Relaxed crystal structures

BaSbO2(OH)3 (C2/m), relaxed in r2SCAN+rVV10:
{"group": "C2/m", "cell": {"a": 9.299, "b": 8.425, "c": 5.945, "beta": 110.07}, "sites": [["Ba", "4h", 0, 0.2713, 0.5], ["Sb", "4i", 0.1723, 0, 0.143], ["O", "4i", 0.9674, 0, 0.1997], ["O", "4i", 0.2882, 0, 0.4983], ["O", "4i", 0.3665, 0, 0.1057], ["O", "8j", 0.1742, 0.236, 0.1942], ["H", "8j", 0.1433, 0.3151, 0.0634], ["H", "4i", 0.248, 0, 0.6279]]}

BaSbO2(OH)3 (P-1), relaxed in r2SCAN+rVV10:
{"group": "P-1", "cell": {"a": 6.271, "b": 6.1, "c": 6.218, "alpha": 107.6, "beta": 103.9, "gamma": 80.32}, "sites": [["Ba", "2i", 0.7112, 0.2271, 0.5006], ["Sb", "2i", 0.1628, 0.1787, 0.1461], ["O", "2i", 0.9666, 0.9575, 0.1818], ["O", "2i", 0.26, 0.2418, 0.4884], ["O", "2i", 0.3514, 0.3859, 0.132], ["O", "2i", 0.9117, 0.4284, 0.2076], ["O", "2i", 0.4123, 0.9301, 0.1776], ["H", "2i", 0.8138, 0.4746, 0.0724], ["H", "2i", 0.4676, 0.8136, 0.0484], ["H", "2i", 0.1802, 0.3638, 0.595]]}

BaSbO2(OH)3 (P-1), relaxed in r2SCAN+rVV10:
{"group": "P-1", "cell": {"a": 5.423, "b": 6.076, "c": 7.654, "alpha": 104.87, "beta": 112.33, "gamma": 78.27}, "sites": [["Ba", "2i", 0.417, 0.3541, 0.6857], ["Sb", "2i", 0.1763, 0.1805, 0.1524], ["O", "2i", 0.7904, 0.1423, 1.008], ["O", "2i", 0.575, 0.1468, 0.2713], ["O", "2i", 0.1355, 0.4748, 0.3129], ["O", "2i", 0.1953, 1.0249, 0.3632], ["O", "2i", 0.223, 0.316, -0.0427], ["H", "2i", 1.0162, 0.001, 0.3472], ["H", "2i", 0.054, 0.3836, 0.8676], ["H", "2i", 0.6448, 0.1301, 0.1655]]}

BaH3BO4 (R3), relaxed in r2SCAN+rVV10:
{"group": "R3", "cell": {"a": 5.222, "c": 11.719}, "sites": [["Ba", "3a", 0, 0, 0], ["B", "3a", 0, 0, 0.5405], ["O", "3a", 0, 0, 0.6622], ["O", "9b", 0.2607, 0.2774, 0.4954], ["H", "9b", 0.2218, 0.3817, 0.4338]]}

BaSbO2(OH)3 (P-1), relaxed in r2SCAN+rVV10:
{"group": "P-1", "cell": {"a": 6.132, "b": 4.91, "c": 7.713, "alpha": 102.49, "beta": 99.44, "gamma": 91.38}, "sites": [["Ba", "2i", 0.7366, 0.2238, 0.4142], ["Sb", "2i", 0.1768, 0.0126, 0.1685], ["O", "2i", 0.9806, 0.7582, 0.2578], ["O", "2i", 0.2311, 0.2404, 0.4069], ["O", "2i", 0.3951, 0.2631, 0.0994], ["O", "2i", 0.4361, 0.7907, 0.229], ["O", "2i", 0.9063, 0.2102, 0.0849], ["H", "2i", 0.5804, 0.785, 0.0253], ["H", "2i", 0.9451, 0.576, 0.1726], ["H", "2i", 0.4077, 0.5857, 0.1754]]}

BaH3BO4 (P63), relaxed in r2SCAN+rVV10:
{"group": "P6_3", "cell": {"a": 5.142, "c": 8.002}, "sites": [["Ba", "2a", 0, 0, 0], ["B", "2b", "1/3", "2/3", 0.8273], ["O", "2b", "1/3", "2/3", 0.0059], ["O", "6c", 0.6091, 0.9344, 0.7578], ["H", "6c", 0.5692, 0.0568, 0.6798]]}

BaNbO2(OH)3 (P1), relaxed in r2SCAN+rVV10:
{"group": "P1", "cell": {"a": 6.171, "b": 3.99, "c": 4.962, "alpha": 66.54, "beta": 103.57, "gamma": 90.2}, "sites": [["Ba", "1a", 0.5, 0.5, 0], ["Nb", "1a", 0.0322, 0.9097, 0.139], ["O", "1a", -0.0055, 0.4357, 0.1352], ["O", "1a", 0.3109, 0.8196, 0.3854], ["O", "1a", 0.7418, 0.1226, 0.7521], ["O", "1a", 0.8024, 0.8054, 0.3864], ["O", "1a", 0.1982, 0.1012, 0.8058], ["H", "1a", 0.7912, 0.9176, 0.5298], ["H", "1a", 0.1241, 0.2021, 0.5909], ["H", "1a", 0.7665, 0.3714, 0.6177]]}

BaTaO2(OH)3 (P1), relaxed in r2SCAN+rVV10:
{"group": "P1", "cell": {"a": 6.194, "b": 3.957, "c": 4.954, "alpha": 66.69, "beta": 103.48, "gamma": 90.08}, "sites": [["Ba", "1a", 0.5, 0.5, 0], ["Ta", "1a", 0.0341, 0.9226, 0.1378], ["O", "1a", 0.9964, 0.4288, 0.1355], ["O", "1a", 0.3151, 0.8068, 0.3867], ["O", "1a", 0.7436, 0.1115, 0.7563], ["O", "1a", 0.8084, 0.7935, 0.3893], ["O", "1a", 0.1956, 0.0973, 0.8044], ["H", "1a", 0.7942, 0.9054, 0.5327], ["H", "1a", 0.1239, 0.2066, 0.5889], ["H", "1a", 0.7657, 0.3613, 0.6177]]}

BaSbO2(OH)3 (P1), relaxed in r2SCAN+rVV10:
{"group": "P1", "cell": {"a": 3.994, "b": 6.202, "c": 4.87, "alpha": 76.48, "beta": 113.77, "gamma": 89.79}, "sites": [["Ba", "1a", 0.5, 0.25, 0], ["Sb", "1a", 0.0547, 0.706, 0.1129], ["O", "1a", 0.1684, 0.9225, 0.3822], ["O", "1a", 0.1855, 0.413, 0.3747], ["O", "1a", 0.5583, 0.744, 0.1202], ["O", "1a", 0.874, 0.9879, 0.7598], ["O", "1a", 0.8877, 0.5427, 0.7792], ["H", "1a", 0.4275, 0.9175, 0.5244], ["H", "1a", 0.7857, 0.6204, 0.5591], ["H", "1a", 0.9854, 0.9633, 0.6186]]}

BaTaO2(OH)3 (P1), relaxed in r2SCAN+rVV10:
{"group": "P1", "cell": {"a": 6.207, "b": 3.998, "c": 5.069, "alpha": 69.4, "beta": 113.04, "gamma": 90.63}, "sites": [["Ba", "1a", 0.483, 0.523, 0.955], ["Ta", "1a", -0.0007, 1.0044, -0.002], ["O", "1a", 0.9697, 0.5229, 0.9667], ["O", "1a", 0.3008, 0.8859, 0.3008], ["O", "1a", 0.6575, 0.1804, 0.6424], ["O", "1a", 0.8102, 0.8857, 0.257], ["O", "1a", 0.15, 0.1538, 0.6941], ["H", "1a", 0.8681, 0.7622, 0.4795], ["H", "1a", 0.0675, 0.2552, 0.4713], ["H", "1a", 0.5472, 0.0585, 0.5219]]}

BaSbO2(OH)3 (P1), relaxed in r2SCAN+rVV10:
{"group": "P1", "cell": {"a": 6.226, "b": 4.024, "c": 4.953, "alpha": 68.06, "beta": 111.06, "gamma": 90.5}, "sites": [["Ba", "1a", 0.488, 0.516, 0.965], ["Sb", "1a", 0.0221, -0.0135, 0.0083], ["O", "1a", 0.987, 0.5028, 0.9706], ["O", "1a", 0.3329, 0.8523, 0.3034], ["O", "1a", 0.7005, 0.1483, 0.6691], ["O", "1a", 0.8338, 0.8603, 0.2793], ["O", "1a", 0.1699, 0.1462, 0.6888], ["H", "1a", 0.9203, 0.7145, 0.5026], ["H", "1a", 0.0728, 0.2455, 0.4659], ["H", "1a", 0.6653, -0.0151, 0.5612]]}
